Relaxed structures from a DFT study of ZrCp(NMe2)3 adsorbed on α-quartz SiO2(0001) with 9.7 geminal silanols per nm²

They can include metastable forms and reference structures, such as a clean host or a free molecule. Learned potentials proposed many of the starting structures, and made any amorphous part.

A slab (C11H51N3O84Si35Zr), relaxed in r2SCAN+rVV10 with the first 56 atoms held:
185
Lattice="12.8783 0 0 -6.4392 11.153 0 0 0 33" pbc="T T F"
O 4.898 0.035 5
H 0.004 0.703 5.009
O 0.299 1.628 5
H 8.283 2.296 5.009
O 8.578 3.221 5
H 3.683 3.89 5.009
O 3.978 4.815 5
H -0.916 5.483 5.009
O -0.621 6.408 5
H 7.363 7.076 5.009
O 7.658 8.001 5
H 2.764 8.669 5.009
O 3.058 9.595 5
H -1.836 10.263 5.009
H 6.634 0.006 5.192
H 2.035 1.599 5.192
H 10.314 3.192 5.192
H 5.714 4.786 5.192
H 1.115 6.379 5.192
H -3.485 7.972 5.192
H 4.794 9.565 5.192
O 7.541 0.274 5.441
O 2.942 1.867 5.441
O -1.658 3.46 5.441
O 6.621 5.053 5.441
O 2.022 6.647 5.441
O -2.578 8.24 5.441
O 5.701 9.833 5.441
Si 4.106 0.968 6.098
Si -0.493 2.562 6.098
Si 7.786 4.155 6.098
Si 3.187 5.748 6.098
Si -1.413 7.341 6.098
Si 6.866 8.935 6.098
Si 2.267 10.528 6.098
O 9.677 0.513 6.697
O 5.077 2.107 6.697
O 0.478 3.7 6.697
O 8.757 5.293 6.697
O 4.157 6.887 6.697
O -0.442 8.48 6.697
O -5.042 10.073 6.697
O -0.869 1.538 7.291
O 7.41 3.131 7.291
O 2.81 4.724 7.291
O -1.789 6.317 7.291
O 6.49 7.911 7.291
O 1.891 9.504 7.291
O -2.709 11.097 7.291
Si 10.744 0.739 7.89
Si 6.144 2.333 7.89
Si 1.545 3.926 7.89
Si -3.054 5.519 7.89
Si 5.224 7.113 7.89
Si 0.625 8.706 7.89
Si -3.974 10.299 7.89
O 6.605 0.911 8.492
O 2.024 2.514 8.499
O 10.29 4.096 8.485
O 5.704 5.697 8.491
O 1.093 7.287 8.487
O -3.496 8.883 8.488
O 4.794 10.468 8.461
O 10.07 1.567 9.1
O 5.466 3.168 9.094
O 0.856 4.77 9.092
O 9.158 6.36 9.101
O 4.524 7.94 9.083
O -0.055 9.538 9.097
O -4.658 11.136 9.088
Si 1.743 1.472 9.703
Si 10.024 3.063 9.699
Si 5.428 4.66 9.698
Si 0.824 6.263 9.707
Si -3.764 7.855 9.706
Si 4.482 9.44 9.666
Si -0.114 11.03 9.702
O 3.016 9.679 10.289
O 4.866 0.068 10.37
O 0.282 1.683 10.359
O 8.565 3.253 10.367
O 3.974 4.864 10.37
O -0.606 6.505 10.42
O 7.653 8.066 10.368
O 7.454 0.119 10.836
O 2.874 1.691 10.839
O -1.714 3.309 10.819
O 6.566 4.884 10.825
O 1.979 6.494 10.815
O -2.629 8.104 10.832
O 5.595 9.652 10.815
Si 2.338 10.584 11.443
Si 4.157 0.976 11.506
Si -0.415 2.618 11.477
Si 7.859 4.186 11.484
Si 3.271 5.806 11.48
Si -1.334 7.439 11.53
Si 6.915 9.002 11.462
O 9.845 0.53 11.95
O -4.95 10.155 11.942
O 5.236 2.055 12.028
O 0.665 3.699 11.99
O 8.94 5.266 11.991
O 4.344 6.898 11.983
O -0.289 8.535 12.086
O 1.958 9.702 12.734
O 3.694 0.126 12.799
O -0.871 1.782 12.783
O 7.402 3.344 12.787
O 2.826 4.972 12.791
O -1.816 6.583 12.813
O 6.5 8.165 12.786
Si 10.742 0.891 13.25
Si 6.162 2.436 13.297
Si 1.584 4.057 13.278
Si -3.044 5.647 13.289
Si 5.258 7.253 13.273
Si 0.727 8.828 13.322
Si -4.057 10.45 13.266
O 1.472 7.527 13.946
O 6.924 1.213 14.036
O 2.327 2.823 14.006
O -2.27 4.417 14.005
O 5.999 5.993 13.976
O -3.507 9.151 14.02
O 5.015 10.798 13.997
H 1.05 6.657 14.104
H -3.899 8.262 14.088
O 1.502 0.283 14.238
H 8.861 1.633 14.216
O 9.818 1.819 14.233
H 1.918 1.945 14.178
H 10.207 3.539 14.169
H 5.583 5.127 14.159
H 4.613 9.923 14.164
H 0.55 0.088 14.273
H 6.573 0.324 14.262
H 4.295 3.156 14.307
O 5.251 3.35 14.307
H -0.304 4.775 14.26
O 0.653 4.961 14.282
H 7.909 6.263 14.252
O 8.857 6.487 14.297
H 3.377 7.922 14.262
O 4.329 8.13 14.297
O -0.02 9.703 14.462
H -0.13 9.278 15.376
H -2.17 10.874 15.439
H -1.198 7.02 15.495
H 2.479 10.931 15.552
H -2.322 8.333 15.848
C -1.576 7.679 16.291
H 2.197 9.384 16.354
C 4.269 0.038 16.471
H 5.585 1.834 16.451
H 1.068 7.054 16.515
C 2.443 10.432 16.53
H 8.304 1.889 16.755
N -0.493 8.455 16.875
C 4.969 1.141 17.005
H -2.058 7.033 17.037
H 3.457 10.473 16.952
C 0.562 7.555 17.35
H -3.462 9.658 17.442
N 1.482 11.062 17.416
C -2.842 10.537 17.534
C 8.291 1.287 17.676
H 1.325 8.097 17.92
H 0.152 6.783 18.014
Zr -0.317 10.237 17.982
H 9.296 1.348 18.117
C 4.75 1.155 18.404
H 7.596 1.755 18.375
C 3.893 0.074 18.727
H 5.151 1.873 19.106
H -2.896 10.974 19.716
H -1.791 8.531 19.906
N 0.02 9.602 19.916
H 1.867 10.525 20.263
C -0.983 8.809 20.592
C 1.114 9.942 20.797
H -0.558 7.874 20.986
H 1.604 9.041 21.196
H -1.437 9.343 21.442
H 0.777 10.533 21.665

A slab (C11H51N3O84Si35Zr), relaxed in r2SCAN+rVV10 with the first 56 atoms held:
185
Lattice="12.8783 0 0 -6.4392 11.153 0 0 0 33" pbc="T T F"
O 4.898 0.035 5
H 0.004 0.703 5.009
O 0.299 1.628 5
H 8.283 2.296 5.009
O 8.578 3.221 5
H 3.683 3.89 5.009
O 3.978 4.815 5
H -0.916 5.483 5.009
O -0.621 6.408 5
H 7.363 7.076 5.009
O 7.658 8.001 5
H 2.764 8.669 5.009
O 3.058 9.595 5
H -1.836 10.263 5.009
H 6.634 0.006 5.192
H 2.035 1.599 5.192
H 10.314 3.192 5.192
H 5.714 4.786 5.192
H 1.115 6.379 5.192
H -3.485 7.972 5.192
H 4.794 9.565 5.192
O 7.541 0.274 5.441
O 2.942 1.867 5.441
O -1.658 3.46 5.441
O 6.621 5.053 5.441
O 2.022 6.647 5.441
O -2.578 8.24 5.441
O 5.701 9.833 5.441
Si 4.106 0.968 6.098
Si -0.493 2.562 6.098
Si 7.786 4.155 6.098
Si 3.187 5.748 6.098
Si -1.413 7.341 6.098
Si 6.866 8.935 6.098
Si 2.267 10.528 6.098
O 9.677 0.513 6.697
O 5.077 2.107 6.697
O 0.478 3.7 6.697
O 8.757 5.293 6.697
O 4.157 6.887 6.697
O -0.442 8.48 6.697
O -5.042 10.073 6.697
O -0.869 1.538 7.291
O 7.41 3.131 7.291
O 2.81 4.724 7.291
O -1.789 6.317 7.291
O 6.49 7.911 7.291
O 1.891 9.504 7.291
O -2.709 11.097 7.291
Si 10.744 0.739 7.89
Si 6.144 2.333 7.89
Si 1.545 3.926 7.89
Si -3.054 5.519 7.89
Si 5.224 7.113 7.89
Si 0.625 8.706 7.89
Si -3.974 10.299 7.89
O 6.611 0.913 8.487
O 2.026 2.51 8.488
O 10.296 4.094 8.475
O 5.694 5.691 8.482
O 1.101 7.292 8.496
O -3.501 8.878 8.482
O 4.785 10.475 8.488
O 10.05 1.568 9.088
O 5.469 3.166 9.098
O 0.861 4.762 9.09
O 9.151 6.35 9.098
O 4.548 7.946 9.096
O -0.06 9.549 9.093
O -4.642 11.139 9.1
Si 1.76 1.482 9.706
Si 10.005 3.064 9.684
Si 5.418 4.662 9.697
Si 0.825 6.252 9.702
Si -3.771 7.846 9.695
Si 4.51 9.44 9.697
Si -0.093 11.042 9.708
O 8.548 3.283 10.343
O 4.916 0.121 10.422
O 0.303 1.698 10.372
O 3.961 4.861 10.361
O -0.634 6.462 10.364
O 7.647 8.041 10.356
O 3.056 9.643 10.367
O 7.505 0.123 10.813
O 2.897 1.724 10.83
O -1.744 3.288 10.815
O 6.554 4.908 10.822
O 1.959 6.475 10.833
O -2.632 8.089 10.818
O 5.648 9.668 10.823
Si 4.189 1.058 11.53
Si -0.425 2.639 11.468
Si 7.857 4.218 11.469
Si 3.252 5.773 11.493
Si -1.333 7.403 11.477
Si 6.947 8.975 11.473
Si 2.358 10.589 11.476
O 9.878 0.522 11.977
O 0.596 3.781 11.958
O 8.936 5.309 11.968
O 4.323 6.864 12.007
O -0.252 8.487 11.983
O -4.85 10.057 11.976
O 5.236 2.154 12.078
O 3.712 0.205 12.819
O -0.847 1.8 12.787
O 7.428 3.386 12.781
O 2.806 4.921 12.789
O -1.785 6.575 12.79
O 6.501 8.132 12.78
O 1.912 9.756 12.788
Si 10.787 0.887 13.268
Si 6.213 2.471 13.34
Si 1.518 4.066 13.267
Si -3.035 5.664 13.263
Si 5.245 7.244 13.281
Si 0.67 8.838 13.269
Si -3.96 10.422 13.282
O 7.001 1.179 13.932
O 2.107 2.763 13.986
O -2.293 4.418 13.982
O 5.98 6.015 14.033
O 1.421 7.597 13.984
O -3.192 9.184 13.99
O 5.089 10.79 13.985
H 6.583 0.315 14.123
H 1.677 1.895 14.087
H 4.68 9.915 14.149
H 8.895 1.573 14.231
H 10.181 3.548 14.163
H 1.02 6.716 14.154
H 3.37 8.005 14.239
H -3.598 8.312 14.172
H -5.888 11.046 14.245
O 1.503 0.104 14.293
O 9.85 1.77 14.279
H -0.317 4.841 14.279
O 0.638 5.03 14.267
H 5.584 5.159 14.298
H 7.963 6.37 14.255
O 8.918 6.564 14.271
O 4.328 8.185 14.264
H -1.209 9.549 14.261
O -0.252 9.728 14.288
O 5.417 3.334 14.456
H 4.975 2.91 15.241
H 8.234 3.91 15.481
H 3.524 6.057 15.484
H 4.599 0.366 15.61
H 3.065 4.429 15.981
H 2.514 1.526 16.199
H 7.28 5.191 16.235
H 6.119 0.877 16.372
C 7.952 4.358 16.446
C 3.386 5.403 16.355
C 5.046 0.771 16.53
H 5.358 7.217 16.706
H 8.615 1.82 16.762
N 4.448 2.048 16.876
H 8.872 4.761 16.896
H 2.564 5.835 16.946
C 3.018 1.876 17.104
N 4.61 5.287 17.119
H 4.882 0.018 17.316
N 7.309 3.384 17.302
H 2.546 2.819 17.395
C 5.097 6.578 17.561
C 8.219 2.317 17.659
H 2.827 1.141 17.9
Zr 5.376 3.581 17.964
H 9.084 2.687 18.23
H 6 6.466 18.172
H 4.35 7.119 18.163
H 7.717 1.556 18.26
H 2.946 2.747 19.924
H 5.071 1.112 20.037
C 5.094 2.189 20.127
C 3.972 3.052 20.062
C 4.43 4.38 20.222
H 3.817 5.269 20.215
C 6.243 2.984 20.319
H 7.258 2.63 20.406
C 5.834 4.339 20.372
H 6.486 5.189 20.512

A slab (C11H51N3O84Si35Zr), relaxed in r2SCAN+rVV10 with the first 56 atoms held:
185
Lattice="12.8783 0 0 -6.4392 11.153 0 0 0 33" pbc="T T F"
O 4.898 0.035 5
H 0.004 0.703 5.009
O 0.299 1.628 5
H 8.283 2.296 5.009
O 8.578 3.221 5
H 3.683 3.89 5.009
O 3.978 4.815 5
H -0.916 5.483 5.009
O -0.621 6.408 5
H 7.363 7.076 5.009
O 7.658 8.001 5
H 2.764 8.669 5.009
O 3.058 9.595 5
H -1.836 10.263 5.009
H 6.634 0.006 5.192
H 2.035 1.599 5.192
H 10.314 3.192 5.192
H 5.714 4.786 5.192
H 1.115 6.379 5.192
H -3.485 7.972 5.192
H 4.794 9.565 5.192
O 7.541 0.274 5.441
O 2.942 1.867 5.441
O -1.658 3.46 5.441
O 6.621 5.053 5.441
O 2.022 6.647 5.441
O -2.578 8.24 5.441
O 5.701 9.833 5.441
Si 4.106 0.968 6.098
Si -0.493 2.562 6.098
Si 7.786 4.155 6.098
Si 3.187 5.748 6.098
Si -1.413 7.341 6.098
Si 6.866 8.935 6.098
Si 2.267 10.528 6.098
O 9.677 0.513 6.697
O 5.077 2.107 6.697
O 0.478 3.7 6.697
O 8.757 5.293 6.697
O 4.157 6.887 6.697
O -0.442 8.48 6.697
O -5.042 10.073 6.697
O -0.869 1.538 7.291
O 7.41 3.131 7.291
O 2.81 4.724 7.291
O -1.789 6.317 7.291
O 6.49 7.911 7.291
O 1.891 9.504 7.291
O -2.709 11.097 7.291
Si 10.744 0.739 7.89
Si 6.144 2.333 7.89
Si 1.545 3.926 7.89
Si -3.054 5.519 7.89
Si 5.224 7.113 7.89
Si 0.625 8.706 7.89
Si -3.974 10.299 7.89
O 6.611 0.914 8.486
O 2.027 2.513 8.494
O 10.332 4.097 8.454
O 5.69 5.693 8.495
O 1.098 7.294 8.503
O -3.51 8.876 8.486
O 4.777 10.473 8.486
O 10.051 1.569 9.084
O 5.461 3.165 9.097
O 0.856 4.763 9.087
O 9.15 6.344 9.1
O 4.543 7.945 9.093
O -0.066 9.554 9.091
O -4.637 11.142 9.101
Si 1.759 1.483 9.71
Si 10.014 3.071 9.658
Si 5.403 4.657 9.703
Si 0.814 6.25 9.705
Si -3.778 7.841 9.698
Si 4.502 9.438 9.694
Si -0.095 11.046 9.71
O 8.541 3.325 10.257
O 4.925 0.149 10.438
O 0.294 1.691 10.367
O 3.943 4.854 10.364
O -0.646 6.46 10.366
O 7.637 8.028 10.359
O 3.049 9.633 10.368
O 7.506 0.125 10.81
O 2.89 1.73 10.842
O -1.76 3.28 10.817
O 6.526 4.885 10.847
O 1.942 6.467 10.843
O -2.641 8.085 10.823
O 5.645 9.671 10.814
Si 7.863 4.201 11.43
Si 4.185 1.074 11.549
Si -0.44 2.626 11.464
Si 3.233 5.761 11.502
Si -1.345 7.394 11.485
Si 6.937 8.972 11.47
Si 2.35 10.579 11.478
O 8.917 5.309 11.946
O 9.873 0.51 11.974
O 0.581 3.768 11.951
O 4.303 6.853 12.016
O -0.266 8.475 12.001
O -4.851 10.048 11.966
O 5.204 2.183 12.13
O 7.517 3.278 12.7
O 3.702 0.204 12.823
O -0.86 1.788 12.786
O 2.783 4.904 12.797
O -1.806 6.558 12.79
O 6.473 8.145 12.78
O 1.897 9.753 12.79
Si 10.778 0.87 13.267
Si 6.26 2.466 13.334
Si 1.475 4.073 13.273
Si -3.071 5.662 13.252
Si 5.236 7.229 13.282
Si 0.657 8.838 13.285
Si -3.974 10.424 13.278
O 6.992 1.156 13.955
O 2.025 2.786 14.048
O -2.361 4.413 13.997
O 5.995 5.996 14.001
O 1.407 7.605 14.01
O -3.218 9.188 14.003
O 5.082 10.769 13.976
H 1.639 1.892 14.1
H 10.123 3.531 14.142
H 5.672 5.072 14.138
H 6.554 0.305 14.159
H 8.885 1.529 14.229
O 0.586 5.063 14.233
H 7.918 6.389 14.208
O 8.875 6.574 14.244
H 1 6.726 14.179
H -3.624 8.313 14.165
H 4.669 9.9 14.159
H -5.915 11.045 14.215
O 1.473 0.116 14.267
O 9.837 1.741 14.284
H -0.367 4.87 14.256
H 3.379 7.934 14.318
O 4.333 8.133 14.307
H -1.231 9.554 14.26
O -0.274 9.733 14.296
O 5.555 3.39 14.457
H 3.615 4.73 15.297
H 5.899 3.365 15.449
H 3.518 1.827 15.773
H 8.02 4.495 15.811
H 4.219 0.229 16.068
H 8.056 2.219 16.294
C 3.402 4.903 16.341
C 3.593 1.022 16.507
H 6.788 5.57 16.486
H 2.589 0.599 16.646
H 1.765 3.459 16.733
C 7.367 4.669 16.679
N 6.498 3.521 16.91
H 4.85 6.503 16.898
C 7.335 2.33 17.113
C 2.434 4.22 17.104
H 6.721 1.43 17.154
C 4.076 5.812 17.197
H 8.032 4.86 17.533
N 4.163 1.492 17.755
H 7.916 2.398 18.044
Zr 4.683 3.45 18.049
H -1.489 10.769 18.306
C 2.504 4.708 18.433
C 3.51 5.7 18.488
C 4.304 0.411 18.708
H -3.105 11.1 18.943
H 1.889 4.379 19.259
H 3.803 6.258 19.364
H 4.752 0.767 19.637
H 7.34 4.248 19.646
N 5.412 3.494 19.962
C 6.644 4.052 20.465
H 3.514 2.849 20.603
C 4.45 3.246 21.014
H 6.478 4.999 21.002
H 7.139 3.364 21.166
H 4.205 4.159 21.579
H 4.822 2.499 21.73

A slab (C11H51N3O84Si35Zr), relaxed in r2SCAN+rVV10 with the first 56 atoms held:
185
Lattice="12.8783 0 0 -6.4392 11.153 0 0 0 33" pbc="T T F"
O 4.898 0.035 5
H 0.004 0.703 5.009
O 0.299 1.628 5
H 8.283 2.296 5.009
O 8.578 3.221 5
H 3.683 3.89 5.009
O 3.978 4.815 5
H -0.916 5.483 5.009
O -0.621 6.408 5
H 7.363 7.076 5.009
O 7.658 8.001 5
H 2.764 8.669 5.009
O 3.058 9.595 5
H -1.836 10.263 5.009
H 6.634 0.006 5.192
H 2.035 1.599 5.192
H 10.314 3.192 5.192
H 5.714 4.786 5.192
H 1.115 6.379 5.192
H -3.485 7.972 5.192
H 4.794 9.565 5.192
O 7.541 0.274 5.441
O 2.942 1.867 5.441
O -1.658 3.46 5.441
O 6.621 5.053 5.441
O 2.022 6.647 5.441
O -2.578 8.24 5.441
O 5.701 9.833 5.441
Si 4.106 0.968 6.098
Si -0.493 2.562 6.098
Si 7.786 4.155 6.098
Si 3.187 5.748 6.098
Si -1.413 7.341 6.098
Si 6.866 8.935 6.098
Si 2.267 10.528 6.098
O 9.677 0.513 6.697
O 5.077 2.107 6.697
O 0.478 3.7 6.697
O 8.757 5.293 6.697
O 4.157 6.887 6.697
O -0.442 8.48 6.697
O -5.042 10.073 6.697
O -0.869 1.538 7.291
O 7.41 3.131 7.291
O 2.81 4.724 7.291
O -1.789 6.317 7.291
O 6.49 7.911 7.291
O 1.891 9.504 7.291
O -2.709 11.097 7.291
Si 10.744 0.739 7.89
Si 6.144 2.333 7.89
Si 1.545 3.926 7.89
Si -3.054 5.519 7.89
Si 5.224 7.113 7.89
Si 0.625 8.706 7.89
Si -3.974 10.299 7.89
O 6.618 0.914 8.485
O 2.015 2.507 8.487
O 10.297 4.098 8.485
O 5.691 5.69 8.481
O 1.101 7.287 8.486
O -3.505 8.879 8.486
O 4.78 10.472 8.483
O 10.067 1.572 9.096
O 5.464 3.167 9.095
O 0.867 4.763 9.095
O 9.147 6.353 9.095
O 4.55 7.947 9.098
O -0.053 9.541 9.095
O -4.65 11.136 9.096
Si 1.751 1.476 9.703
Si 10.027 3.067 9.698
Si 5.424 4.662 9.697
Si 0.829 6.257 9.7
Si -3.773 7.846 9.7
Si 4.514 9.443 9.699
Si -0.09 11.035 9.699
O 4.899 0.093 10.378
O 0.301 1.683 10.386
O 8.573 3.27 10.371
O 3.975 4.869 10.381
O -0.622 6.47 10.376
O 7.651 8.045 10.374
O 3.062 9.651 10.377
O 7.493 0.117 10.818
O 2.897 1.717 10.818
O -1.708 3.304 10.817
O 6.571 4.903 10.81
O 1.971 6.491 10.821
O -2.63 8.087 10.817
O 5.659 9.682 10.816
Si 4.192 1.034 11.488
Si -0.411 2.626 11.49
Si 7.871 4.223 11.473
Si 3.267 5.81 11.49
Si -1.333 7.408 11.486
Si 6.953 8.992 11.484
Si 2.352 10.59 11.484
O 9.857 0.535 11.991
O 5.263 2.128 11.996
O 0.656 3.722 11.998
O 8.947 5.316 11.963
O 4.334 6.906 11.997
O -0.268 8.504 11.998
O -4.842 10.073 11.985
O 3.738 0.206 12.798
O -0.867 1.802 12.804
O 7.42 3.411 12.796
O 2.816 4.985 12.805
O -1.782 6.571 12.793
O 6.491 8.173 12.799
O 1.903 9.758 12.795
Si 10.762 0.896 13.287
Si 6.179 2.496 13.283
Si 1.566 4.081 13.292
Si -3.036 5.668 13.269
Si 5.243 7.271 13.29
Si 0.642 8.872 13.288
Si -3.948 10.451 13.287
O 6.935 1.253 13.991
O 2.3 2.832 14.013
O -2.298 4.416 13.983
O 5.983 6.027 14.013
O 1.364 7.626 14.026
O -3.201 9.22 14.021
O 5.067 10.8 14
H 0.58 0.008 14.221
H 6.531 0.377 14.165
H 1.891 1.957 14.172
H 10.167 3.551 14.177
H 5.581 5.153 14.191
H 7.945 6.368 14.238
H 0.958 6.753 14.198
H 4.66 9.931 14.191
O 1.533 0.211 14.25
H 8.877 1.595 14.277
O 9.832 1.786 14.296
H 4.305 3.184 14.304
O 5.256 3.393 14.294
H -0.31 4.79 14.295
O 0.644 4.985 14.298
O 8.902 6.549 14.273
H 3.36 7.979 14.283
O 4.315 8.172 14.294
H -3.62 8.38 14.282
O -0.256 9.815 14.277
H -1.202 9.603 14.371
H 4.627 0.776 15.502
H -1.359 6.802 15.477
H 6.882 8.996 15.543
H 3.037 0.535 16.241
H 7.808 7.679 16.291
H -0.648 8.21 16.284
C 4.097 0.661 16.462
C -1.153 7.258 16.459
C 7.217 8.57 16.505
H 0.371 0.029 16.7
H 9.6 5.631 16.67
H 0.179 11 16.666
H 4.233 1.61 17.005
H -0.449 6.587 16.977
H 6.305 8.26 17.04
N -2.369 7.455 17.214
N -1.835 10.684 17.209
N -4.884 9.527 17.258
C -2.985 6.194 17.567
C -5.674 10.69 17.601
C -0.444 10.874 17.563
H 1.368 0.279 18.133
Zr -3.011 9.217 18.067
H -0.055 10.009 18.106
H 6.143 0.613 18.193
H -2.308 5.554 18.154
H 8.987 6.354 18.16
H 6.342 10.435 18.238
H 4.237 0.214 20.347
H -2.254 7.026 20.32
C -2.579 8.056 20.34
C -1.735 9.19 20.323
H -0.655 9.174 20.299
H 8.079 7.886 20.393
C -3.916 8.507 20.377
C -3.898 9.924 20.386
C -2.551 10.345 20.355
H -4.766 10.565 20.42
